Relaxed structures from a DFT study of the reaction GeH3Cl(g) → GeH3* + Cl* (dissociative adsorption) at the two atoms of one dimer (bare Si and bare Si) on otherwise Cl-covered Si(001)-2×1

They can include metastable forms, forms that only their symmetry keeps from distorting, and reference structures, such as a clean host or a free molecule. Many lattices were held, and may come from another functional. Learned potentials proposed many of the starting structures, and made any amorphous part.

A slab (15 Cl, 1 Ge, 35 H and 112 Si atoms), relaxed in r2SCAN+rVV10 with the first 64 atoms held:
163
Lattice="15.3748 0 0 0 15.3748 0 0 0 27.5" pbc="T T F"
H 1.922 0.789 6
H 5.766 0.789 6
H 9.609 0.789 6
H 13.453 0.789 6
H 1.922 3.055 6
H 5.766 3.055 6
H 9.609 3.055 6
H 13.453 3.055 6
H 1.922 4.633 6
H 5.766 4.633 6
H 9.609 4.633 6
H 13.453 4.633 6
H 1.922 6.899 6
H 5.766 6.899 6
H 9.609 6.899 6
H 13.453 6.899 6
H 1.922 8.476 6
H 5.766 8.476 6
H 9.609 8.476 6
H 13.453 8.476 6
H 1.922 10.742 6
H 5.766 10.742 6
H 9.609 10.742 6
H 13.453 10.742 6
H 1.922 12.32 6
H 5.766 12.32 6
H 9.609 12.32 6
H 13.453 12.32 6
H 1.922 14.586 6
H 5.766 14.586 6
H 9.609 14.586 6
H 13.453 14.586 6
Si 1.922 1.922 6.968
Si 5.766 1.922 6.968
Si 9.609 1.922 6.968
Si 13.453 1.922 6.968
Si 1.922 5.766 6.968
Si 5.766 5.766 6.968
Si 9.609 5.766 6.968
Si 13.453 5.766 6.968
Si 1.922 9.609 6.968
Si 5.766 9.609 6.968
Si 9.609 9.609 6.968
Si 13.453 9.609 6.968
Si 1.922 13.453 6.968
Si 5.766 13.453 6.968
Si 9.609 13.453 6.968
Si 13.453 13.453 6.968
Si 0 1.922 8.327
Si 3.844 1.922 8.327
Si 7.687 1.922 8.327
Si 11.531 1.922 8.327
Si 0 5.766 8.327
Si 3.844 5.766 8.327
Si 7.687 5.766 8.327
Si 11.531 5.766 8.327
Si 0 9.609 8.327
Si 3.844 9.609 8.327
Si 7.687 9.609 8.327
Si 11.531 9.609 8.327
Si 0 13.453 8.327
Si 3.844 13.453 8.327
Si 7.687 13.453 8.327
Si 11.531 13.453 8.327
Si 3.877 0 9.684
Si 7.663 0 9.685
Si 11.562 0 9.685
Si 15.345 0 9.682
Si 3.875 3.844 9.684
Si 7.656 3.841 9.678
Si 11.565 3.841 9.681
Si 15.339 3.845 9.686
Si 3.873 7.687 9.682
Si 7.663 7.687 9.681
Si 11.565 7.687 9.682
Si 15.341 7.687 9.682
Si 3.875 11.531 9.684
Si 7.656 11.534 9.679
Si 11.564 11.533 9.681
Si 15.339 11.53 9.686
Si 9.609 3.837 10.95
Si 9.609 11.539 10.95
Si 1.923 -0.001 10.961
Si 9.612 0.001 10.972
Si 1.921 3.843 10.96
Si 1.92 7.687 10.958
Si 9.613 7.688 10.96
Si 1.921 11.53 10.96
Si 5.771 0 11.118
Si 13.455 0 11.117
Si 5.769 3.844 11.116
Si 13.448 3.852 11.126
Si 5.769 7.687 11.109
Si 13.455 7.687 11.121
Si 5.769 11.531 11.117
Si 13.448 11.522 11.126
Si 1.924 1.921 12.281
Si 9.616 1.927 12.288
Si 1.919 5.765 12.28
Si 9.642 5.755 12.265
Si 1.919 9.608 12.281
Si 9.641 9.621 12.266
Si 9.615 13.449 12.287
Si 1.923 13.452 12.282
Si 5.773 1.923 12.515
Si 13.456 1.923 12.512
Si 5.773 5.771 12.509
Si 13.428 5.774 12.529
Si 5.772 9.603 12.51
Si 13.427 9.601 12.529
Si 5.772 13.452 12.515
Si 13.455 13.452 12.513
Si 7.804 5.758 13.737
Si 7.803 9.618 13.738
Si 0.096 1.921 13.764
Si 3.755 1.921 13.759
Si 7.786 1.926 13.772
Si 11.447 1.931 13.77
Si 0.085 5.766 13.758
Si 3.754 5.766 13.756
Si 11.415 5.859 13.792
Si 11.415 9.519 13.792
Si 0.085 9.607 13.757
Si 3.753 9.608 13.757
Si 11.446 13.445 13.771
Si 0.095 13.452 13.764
Si 3.755 13.452 13.759
Si 7.786 13.451 13.771
Si 8.656 7.688 14.774
Si 10.85 3.884 14.948
Si 10.848 11.492 14.95
Si 0.719 -0.001 14.975
Si 3.137 0 14.97
Si 8.411 0.001 14.979
Si 10.829 0.001 14.974
Si 0.717 3.847 14.971
Si 3.135 3.844 14.966
Si 8.433 3.853 14.962
Si 0.709 7.686 14.969
Si 3.128 7.687 14.963
Si 0.715 11.525 14.97
Si 3.133 11.529 14.967
Si 8.431 11.524 14.962
Si 10.989 7.689 15.258
Cl 7.566 7.685 16.849
Cl 3.853 0.001 16.902
Cl 11.534 0.003 16.91
Cl 0.028 3.84 16.913
Cl 3.852 3.847 16.899
Cl 7.739 3.905 16.914
Cl 11.52 3.897 16.908
Cl 3.853 7.685 16.9
Cl 15.373 7.683 16.905
Cl 0.02 11.526 16.91
Cl 3.847 11.526 16.901
Cl 7.736 11.475 16.913
Cl 11.513 11.479 16.912
Cl 0.024 15.372 16.914
Cl 7.714 15.373 16.919
H 9.939 6.405 18.182
H 9.929 8.994 18.182
Ge 9.191 7.696 18.425
H 8.28 7.692 19.643

A slab (15 Cl, 1 Ge, 35 H and 112 Si atoms), relaxed in r2SCAN+rVV10 with the first 64 atoms held:
163
Lattice="15.3748 0 0 0 15.3748 0 0 0 27.5" pbc="T T F"
H 1.922 0.789 6
H 5.766 0.789 6
H 9.609 0.789 6
H 13.453 0.789 6
H 1.922 3.055 6
H 5.766 3.055 6
H 9.609 3.055 6
H 13.453 3.055 6
H 1.922 4.633 6
H 5.766 4.633 6
H 9.609 4.633 6
H 13.453 4.633 6
H 1.922 6.899 6
H 5.766 6.899 6
H 9.609 6.899 6
H 13.453 6.899 6
H 1.922 8.476 6
H 5.766 8.476 6
H 9.609 8.476 6
H 13.453 8.476 6
H 1.922 10.742 6
H 5.766 10.742 6
H 9.609 10.742 6
H 13.453 10.742 6
H 1.922 12.32 6
H 5.766 12.32 6
H 9.609 12.32 6
H 13.453 12.32 6
H 1.922 14.586 6
H 5.766 14.586 6
H 9.609 14.586 6
H 13.453 14.586 6
Si 1.922 1.922 6.968
Si 5.766 1.922 6.968
Si 9.609 1.922 6.968
Si 13.453 1.922 6.968
Si 1.922 5.766 6.968
Si 5.766 5.766 6.968
Si 9.609 5.766 6.968
Si 13.453 5.766 6.968
Si 1.922 9.609 6.968
Si 5.766 9.609 6.968
Si 9.609 9.609 6.968
Si 13.453 9.609 6.968
Si 1.922 13.453 6.968
Si 5.766 13.453 6.968
Si 9.609 13.453 6.968
Si 13.453 13.453 6.968
Si 0 1.922 8.327
Si 3.844 1.922 8.327
Si 7.687 1.922 8.327
Si 11.531 1.922 8.327
Si 0 5.766 8.327
Si 3.844 5.766 8.327
Si 7.687 5.766 8.327
Si 11.531 5.766 8.327
Si 0 9.609 8.327
Si 3.844 9.609 8.327
Si 7.687 9.609 8.327
Si 11.531 9.609 8.327
Si 0 13.453 8.327
Si 3.844 13.453 8.327
Si 7.687 13.453 8.327
Si 11.531 13.453 8.327
Si 3.872 0 9.682
Si 7.654 0 9.68
Si 11.561 0 9.681
Si 15.344 0 9.682
Si 3.875 3.844 9.683
Si 7.657 3.844 9.682
Si 11.562 3.843 9.682
Si 15.343 3.845 9.685
Si 3.875 7.687 9.682
Si 7.661 7.687 9.685
Si 11.562 7.687 9.684
Si 15.343 7.687 9.685
Si 3.875 11.531 9.683
Si 7.657 11.531 9.682
Si 11.562 11.531 9.683
Si 15.342 11.53 9.685
Si 1.92 0 10.962
Si 9.606 0 10.955
Si 1.922 3.844 10.961
Si 9.609 3.844 10.959
Si 1.923 7.688 10.961
Si 9.613 7.687 10.967
Si 1.922 11.531 10.961
Si 9.61 11.53 10.959
Si 5.763 0 11.114
Si 13.453 -0.001 11.114
Si 5.767 3.845 11.117
Si 13.451 3.847 11.12
Si 5.767 7.687 11.115
Si 13.451 7.687 11.121
Si 5.767 11.53 11.117
Si 13.45 11.528 11.121
Si 1.92 1.923 12.283
Si 9.605 1.92 12.274
Si 1.925 5.766 12.282
Si 9.619 5.761 12.285
Si 1.925 9.61 12.282
Si 9.62 9.612 12.285
Si 1.92 13.453 12.283
Si 9.605 13.454 12.274
Si 5.764 1.921 12.51
Si 13.453 1.921 12.51
Si 5.772 5.768 12.513
Si 13.444 5.768 12.523
Si 5.772 9.607 12.513
Si 13.443 9.606 12.523
Si 5.763 13.453 12.51
Si 13.452 13.453 12.511
Si 0.091 1.921 13.764
Si 3.75 1.924 13.761
Si 7.778 1.919 13.758
Si 11.435 1.918 13.751
Si 0.093 5.766 13.76
Si 3.756 5.764 13.762
Si 7.791 5.771 13.76
Si 11.43 5.782 13.785
Si 0.093 9.608 13.76
Si 3.756 9.613 13.762
Si 7.791 9.602 13.759
Si 11.43 9.591 13.786
Si 0.091 13.453 13.764
Si 3.749 13.452 13.762
Si 7.778 13.456 13.757
Si 11.434 13.454 13.753
Si 0.714 0 14.976
Si 3.133 0 14.972
Si 8.4 0 14.972
Si 10.818 -0.001 14.967
Si 0.711 3.845 14.973
Si 3.13 3.844 14.976
Si 8.395 3.842 14.964
Si 10.811 3.836 14.962
Si 0.728 7.687 14.964
Si 3.142 7.688 14.969
Si 8.425 7.686 14.982
Si 0.709 11.529 14.972
Si 3.129 11.531 14.976
Si 8.393 11.531 14.962
Si 10.809 11.537 14.964
Si 10.847 7.686 15.056
Cl 3.847 0.002 16.901
Cl 7.704 0 16.908
Cl 11.53 -0.001 16.898
Cl 3.827 3.844 16.912
Cl 7.701 3.842 16.902
Cl 11.465 3.771 16.917
Cl 15.371 3.852 16.905
Cl 0.068 7.683 16.916
Cl 3.827 7.691 16.909
Cl 7.62 7.685 16.882
Cl 3.824 11.534 16.913
Cl 7.681 11.529 16.894
Cl 15.365 11.519 16.902
Cl 11.466 11.595 16.918
Cl 0.017 15.372 16.912
Ge 11.701 7.684 17.295
H 12.54 6.435 17.511
H 12.56 8.922 17.499
H 10.517 7.699 18.255

A slab (15 Cl, 1 Ge, 35 H and 112 Si atoms), relaxed in r2SCAN+rVV10 with the first 64 atoms held:
163
Lattice="15.3748 0 0 0 15.3748 0 0 0 27.5" pbc="T T F"
H 1.922 0.789 6
H 5.766 0.789 6
H 9.609 0.789 6
H 13.453 0.789 6
H 1.922 3.055 6
H 5.766 3.055 6
H 9.609 3.055 6
H 13.453 3.055 6
H 1.922 4.633 6
H 5.766 4.633 6
H 9.609 4.633 6
H 13.453 4.633 6
H 1.922 6.899 6
H 5.766 6.899 6
H 9.609 6.899 6
H 13.453 6.899 6
H 1.922 8.476 6
H 5.766 8.476 6
H 9.609 8.476 6
H 13.453 8.476 6
H 1.922 10.742 6
H 5.766 10.742 6
H 9.609 10.742 6
H 13.453 10.742 6
H 1.922 12.32 6
H 5.766 12.32 6
H 9.609 12.32 6
H 13.453 12.32 6
H 1.922 14.586 6
H 5.766 14.586 6
H 9.609 14.586 6
H 13.453 14.586 6
Si 1.922 1.922 6.968
Si 5.766 1.922 6.968
Si 9.609 1.922 6.968
Si 13.453 1.922 6.968
Si 1.922 5.766 6.968
Si 5.766 5.766 6.968
Si 9.609 5.766 6.968
Si 13.453 5.766 6.968
Si 1.922 9.609 6.968
Si 5.766 9.609 6.968
Si 9.609 9.609 6.968
Si 13.453 9.609 6.968
Si 1.922 13.453 6.968
Si 5.766 13.453 6.968
Si 9.609 13.453 6.968
Si 13.453 13.453 6.968
Si 0 1.922 8.327
Si 3.844 1.922 8.327
Si 7.687 1.922 8.327
Si 11.531 1.922 8.327
Si 0 5.766 8.327
Si 3.844 5.766 8.327
Si 7.687 5.766 8.327
Si 11.531 5.766 8.327
Si 0 9.609 8.327
Si 3.844 9.609 8.327
Si 7.687 9.609 8.327
Si 11.531 9.609 8.327
Si 0 13.453 8.327
Si 3.844 13.453 8.327
Si 7.687 13.453 8.327
Si 11.531 13.453 8.327
Si 3.876 0 9.684
Si 7.66 0 9.686
Si 11.559 0 9.685
Si 15.343 0 9.682
Si 3.874 3.844 9.684
Si 7.654 3.841 9.679
Si 11.562 3.842 9.68
Si 15.337 3.845 9.686
Si 3.874 7.687 9.682
Si 7.663 7.688 9.682
Si 11.564 7.687 9.682
Si 15.341 7.687 9.682
Si 3.874 11.531 9.684
Si 7.654 11.534 9.679
Si 11.562 11.533 9.68
Si 15.338 11.53 9.686
Si 1.921 -0.001 10.959
Si 9.609 0 10.971
Si 1.919 3.843 10.959
Si 9.606 3.837 10.951
Si 1.921 7.687 10.958
Si 9.613 7.688 10.961
Si 1.92 11.531 10.959
Si 9.607 11.539 10.95
Si 5.768 0 11.12
Si 13.451 0 11.116
Si 5.767 3.845 11.117
Si 13.445 3.852 11.125
Si 5.769 7.687 11.111
Si 13.454 7.687 11.119
Si 5.767 11.53 11.117
Si 13.445 11.523 11.125
Si 1.921 1.922 12.28
Si 9.612 1.926 12.288
Si 1.918 5.765 12.279
Si 9.639 5.755 12.268
Si 1.919 9.608 12.279
Si 9.641 9.621 12.267
Si 9.612 13.45 12.287
Si 1.921 13.452 12.28
Si 5.767 1.924 12.517
Si 13.449 1.922 12.511
Si 5.771 5.772 12.513
Si 13.425 5.774 12.526
Si 5.771 9.603 12.512
Si 13.426 9.601 12.526
Si 5.767 13.451 12.517
Si 13.449 13.453 12.511
Si 7.801 5.758 13.742
Si 7.802 9.617 13.74
Si 0.091 1.923 13.757
Si 3.749 1.921 13.762
Si 7.782 1.926 13.771
Si 11.442 1.929 13.773
Si 0.083 5.768 13.754
Si 3.75 5.765 13.758
Si 11.414 5.857 13.791
Si 11.415 9.519 13.791
Si 0.083 9.608 13.753
Si 3.751 9.61 13.758
Si 7.782 13.448 13.77
Si 11.441 13.446 13.773
Si 0.09 13.452 13.758
Si 3.749 13.454 13.763
Si 8.658 7.689 14.777
Si 10.848 3.883 14.949
Si 10.847 11.493 14.949
Si 0.707 0.001 14.967
Si 3.125 0 14.974
Si 8.4 0 14.975
Si 10.819 0 14.979
Si 0.708 3.848 14.965
Si 3.127 3.845 14.969
Si 8.431 3.852 14.964
Si 0.704 7.688 14.966
Si 3.123 7.687 14.964
Si 0.708 11.528 14.966
Si 3.127 11.53 14.969
Si 8.431 11.523 14.963
Si 10.992 7.688 15.255
Cl 3.822 -0.002 16.913
Cl 7.688 -0.001 16.909
Cl 11.502 -0.001 16.923
Cl 15.366 0.002 16.898
Cl 0.004 3.845 16.902
Cl 3.833 3.845 16.906
Cl 7.741 3.901 16.917
Cl 11.516 3.894 16.909
Cl 3.847 7.684 16.901
Cl 7.598 7.696 16.871
Cl 15.356 7.691 16.899
Cl 0.002 11.532 16.902
Cl 3.836 11.526 16.906
Cl 7.74 11.473 16.916
Cl 11.512 11.487 16.911
H 10.001 6.424 18.168
H 9.989 9.012 18.152
Ge 9.255 7.716 18.415
H 8.362 7.719 19.647

A slab (15 Cl, 1 Ge, 35 H and 112 Si atoms), relaxed in r2SCAN+rVV10 with the first 64 atoms held:
163
Lattice="15.3748 0 0 0 15.3748 0 0 0 27.5" pbc="T T F"
H 1.922 0.789 6
H 5.766 0.789 6
H 9.609 0.789 6
H 13.453 0.789 6
H 1.922 3.055 6
H 5.766 3.055 6
H 9.609 3.055 6
H 13.453 3.055 6
H 1.922 4.633 6
H 5.766 4.633 6
H 9.609 4.633 6
H 13.453 4.633 6
H 1.922 6.899 6
H 5.766 6.899 6
H 9.609 6.899 6
H 13.453 6.899 6
H 1.922 8.476 6
H 5.766 8.476 6
H 9.609 8.476 6
H 13.453 8.476 6
H 1.922 10.742 6
H 5.766 10.742 6
H 9.609 10.742 6
H 13.453 10.742 6
H 1.922 12.32 6
H 5.766 12.32 6
H 9.609 12.32 6
H 13.453 12.32 6
H 1.922 14.586 6
H 5.766 14.586 6
H 9.609 14.586 6
H 13.453 14.586 6
Si 1.922 1.922 6.968
Si 5.766 1.922 6.968
Si 9.609 1.922 6.968
Si 13.453 1.922 6.968
Si 1.922 5.766 6.968
Si 5.766 5.766 6.968
Si 9.609 5.766 6.968
Si 13.453 5.766 6.968
Si 1.922 9.609 6.968
Si 5.766 9.609 6.968
Si 9.609 9.609 6.968
Si 13.453 9.609 6.968
Si 1.922 13.453 6.968
Si 5.766 13.453 6.968
Si 9.609 13.453 6.968
Si 13.453 13.453 6.968
Si 0 1.922 8.327
Si 3.844 1.922 8.327
Si 7.687 1.922 8.327
Si 11.531 1.922 8.327
Si 0 5.766 8.327
Si 3.844 5.766 8.327
Si 7.687 5.766 8.327
Si 11.531 5.766 8.327
Si 0 9.609 8.327
Si 3.844 9.609 8.327
Si 7.687 9.609 8.327
Si 11.531 9.609 8.327
Si 0 13.453 8.327
Si 3.844 13.453 8.327
Si 7.687 13.453 8.327
Si 11.531 13.453 8.327
Si 3.876 0 9.684
Si 7.662 0 9.684
Si 11.563 0 9.683
Si 15.346 0 9.682
Si 3.873 3.844 9.684
Si 7.655 3.841 9.677
Si 11.564 3.842 9.681
Si 15.336 3.846 9.688
Si 3.874 7.687 9.682
Si 7.666 7.687 9.682
Si 11.565 7.687 9.684
Si 15.339 7.687 9.683
Si 3.873 11.531 9.683
Si 7.655 11.534 9.677
Si 11.564 11.533 9.681
Si 15.336 11.529 9.687
Si 9.607 3.835 10.948
Si 9.607 11.539 10.947
Si 1.923 -0.001 10.962
Si 9.613 -0.001 10.967
Si 1.919 3.843 10.96
Si 1.92 7.687 10.957
Si 9.614 7.686 10.964
Si 1.918 11.532 10.959
Si 5.77 0 11.117
Si 13.455 -0.001 11.116
Si 5.768 3.842 11.115
Si 13.445 3.855 11.131
Si 5.771 7.686 11.108
Si 13.454 7.688 11.124
Si 5.768 11.532 11.114
Si 13.445 11.519 11.131
Si 1.924 1.922 12.283
Si 9.618 1.923 12.282
Si 1.917 5.766 12.28
Si 9.645 5.751 12.27
Si 1.914 9.609 12.278
Si 9.646 9.622 12.267
Si 9.616 13.449 12.282
Si 1.923 13.452 12.283
Si 5.771 1.923 12.514
Si 13.455 1.922 12.511
Si 5.773 5.77 12.508
Si 13.422 5.778 12.538
Si 5.772 9.604 12.505
Si 13.421 9.597 12.537
Si 5.771 13.452 12.514
Si 13.454 13.452 12.512
Si 7.8 5.745 13.744
Si 3.752 9.615 13.748
Si 7.799 9.627 13.735
Si 0.095 1.921 13.763
Si 3.755 1.922 13.762
Si 7.788 1.919 13.762
Si 11.446 1.93 13.767
Si 0.085 5.768 13.759
Si 3.754 5.763 13.753
Si 11.408 5.86 13.809
Si 11.407 9.515 13.808
Si 0.084 9.607 13.76
Si 11.444 13.444 13.766
Si 0.094 13.452 13.764
Si 3.755 13.454 13.761
Si 7.786 13.451 13.765
Si 8.697 7.688 14.712
Si 3.13 7.691 14.948
Si 0.715 -0.001 14.975
Si 3.134 0 14.974
Si 10.829 0 14.971
Si 0.713 3.847 14.971
Si 3.132 3.845 14.968
Si 8.441 3.837 14.958
Si 10.857 3.877 14.957
Si 0.711 7.687 14.972
Si 0.713 11.527 14.973
Si 3.132 11.531 14.968
Si 8.436 11.528 14.958
Si 10.853 11.497 14.957
Si 8.411 15.373 14.973
Si 10.991 7.688 15.295
H 7.767 7.711 16.242
Cl 3.842 0 16.907
Cl 11.533 0 16.905
Cl 0.015 3.843 16.907
Cl 3.85 3.859 16.903
Cl 7.745 3.853 16.907
Cl 11.52 3.876 16.91
Cl 0.009 7.682 16.908
Cl 3.874 7.712 16.889
Cl 0.028 11.526 16.914
Cl 3.845 11.52 16.903
Cl 7.723 11.47 16.901
Cl 11.522 11.502 16.908
Cl 0.018 15.37 16.912
Cl 7.703 15.368 16.908
Ge 7.361 7.534 17.8
H 6.467 6.315 17.87
H 6.816 8.881 18.233
Cl 9.22 7.146 18.744

A slab (15 Cl, 1 Ge, 35 H and 112 Si atoms), relaxed in r2SCAN+rVV10 with the first 64 atoms held:
163
Lattice="15.3748 0 0 0 15.3748 0 0 0 27.5" pbc="T T F"
H 1.922 0.789 6
H 5.766 0.789 6
H 9.609 0.789 6
H 13.453 0.789 6
H 1.922 3.055 6
H 5.766 3.055 6
H 9.609 3.055 6
H 13.453 3.055 6
H 1.922 4.633 6
H 5.766 4.633 6
H 9.609 4.633 6
H 13.453 4.633 6
H 1.922 6.899 6
H 5.766 6.899 6
H 9.609 6.899 6
H 13.453 6.899 6
H 1.922 8.476 6
H 5.766 8.476 6
H 9.609 8.476 6
H 13.453 8.476 6
H 1.922 10.742 6
H 5.766 10.742 6
H 9.609 10.742 6
H 13.453 10.742 6
H 1.922 12.32 6
H 5.766 12.32 6
H 9.609 12.32 6
H 13.453 12.32 6
H 1.922 14.586 6
H 5.766 14.586 6
H 9.609 14.586 6
H 13.453 14.586 6
Si 1.922 1.922 6.968
Si 5.766 1.922 6.968
Si 9.609 1.922 6.968
Si 13.453 1.922 6.968
Si 1.922 5.766 6.968
Si 5.766 5.766 6.968
Si 9.609 5.766 6.968
Si 13.453 5.766 6.968
Si 1.922 9.609 6.968
Si 5.766 9.609 6.968
Si 9.609 9.609 6.968
Si 13.453 9.609 6.968
Si 1.922 13.453 6.968
Si 5.766 13.453 6.968
Si 9.609 13.453 6.968
Si 13.453 13.453 6.968
Si 0 1.922 8.327
Si 3.844 1.922 8.327
Si 7.687 1.922 8.327
Si 11.531 1.922 8.327
Si 0 5.766 8.327
Si 3.844 5.766 8.327
Si 7.687 5.766 8.327
Si 11.531 5.766 8.327
Si 0 9.609 8.327
Si 3.844 9.609 8.327
Si 7.687 9.609 8.327
Si 11.531 9.609 8.327
Si 0 13.453 8.327
Si 3.844 13.453 8.327
Si 7.687 13.453 8.327
Si 11.531 13.453 8.327
Si 3.874 0 9.682
Si 7.661 0 9.683
Si 11.566 0 9.681
Si 15.345 0 9.684
Si 3.873 3.844 9.684
Si 7.656 3.842 9.677
Si 11.567 3.842 9.68
Si 15.339 3.845 9.686
Si 3.872 7.688 9.682
Si 7.664 7.688 9.683
Si 11.565 7.688 9.684
Si 15.339 7.688 9.684
Si 3.874 11.53 9.685
Si 7.655 11.533 9.679
Si 11.561 11.53 9.685
Si 15.338 11.53 9.686
Si 9.609 3.836 10.946
Si 1.923 0 10.961
Si 9.616 -0.001 10.96
Si 1.92 3.844 10.961
Si 1.92 7.688 10.959
Si 9.614 7.69 10.964
Si 1.919 11.531 10.96
Si 9.603 11.533 10.956
Si 5.767 -0.001 11.113
Si 13.454 0 11.119
Si 5.769 3.844 11.113
Si 13.45 3.853 11.128
Si 5.768 7.69 11.108
Si 13.453 7.688 11.125
Si 5.77 11.529 11.118
Si 13.447 11.521 11.129
Si 1.923 1.923 12.283
Si 9.622 1.923 12.275
Si 1.918 5.767 12.281
Si 9.652 5.754 12.264
Si 1.918 9.609 12.281
Si 9.64 9.615 12.285
Si 1.923 13.453 12.282
Si 9.619 13.453 12.278
Si 5.768 1.922 12.508
Si 13.455 1.924 12.514
Si 5.77 5.773 12.505
Si 13.429 5.774 12.534
Si 5.771 9.602 12.516
Si 13.424 9.601 12.535
Si 5.768 13.453 12.512
Si 13.452 13.452 12.514
Si 7.787 1.913 13.747
Si 7.803 5.756 13.729
Si 0.095 1.921 13.766
Si 3.756 1.923 13.76
Si 11.443 1.933 13.769
Si 0.088 5.771 13.763
Si 3.754 5.765 13.755
Si 11.416 5.861 13.801
Si 11.415 9.524 13.809
Si 0.086 9.604 13.759
Si 3.75 9.614 13.759
Si 7.792 9.622 13.765
Si 11.441 13.441 13.77
Si 0.094 13.454 13.761
Si 3.753 13.451 13.762
Si 7.787 13.456 13.752
Si 8.709 7.681 14.739
Si 8.421 3.841 14.93
Si 0.72 -0.001 14.977
Si 3.138 0 14.97
Si 8.411 0 14.971
Si 10.829 0 14.969
Si 0.714 3.848 14.971
Si 3.133 3.845 14.968
Si 10.84 3.882 14.954
Si 0.719 7.689 14.98
Si 3.141 7.688 14.964
Si 0.705 11.527 14.967
Si 3.123 11.531 14.976
Si 8.418 11.543 14.963
Si 10.839 11.499 14.969
Si 11.02 7.69 15.286
H 7.869 7.623 16.312
Cl 3.859 0.001 16.899
Cl 7.711 0.016 16.908
Cl 11.535 0.007 16.904
Cl 0.019 3.844 16.91
Cl 3.832 3.854 16.908
Cl 7.619 3.874 16.851
Cl 11.481 3.886 16.921
Cl 0.012 7.695 16.914
Cl 3.919 7.688 16.884
Cl 3.808 11.528 16.919
Cl 11.499 11.509 16.923
Cl 15.364 11.531 16.897
Cl 7.639 11.553 16.871
Cl 0.031 15.371 16.917
H 9.393 6.135 17.659
Ge 8.267 7.132 17.82
H 6.939 6.722 18.437
Cl 9.008 8.883 18.758
